Relaxed crystal structures

BaTi(PO4)2 (P-3m1), relaxed in r2SCAN:
{"group": "P-3m1", "cell": {"a": 5.155, "c": 7.362}, "sites": [["Ba", "1a", 0, 0, 0], ["Ti", "1b", 0, 0, 0.5], ["P", "2d", "1/3", "2/3", 0.2683], ["O", "2d", "1/3", "2/3", 0.0636], ["O", "6i", 0.1714, 0.8286, 0.3404]]}
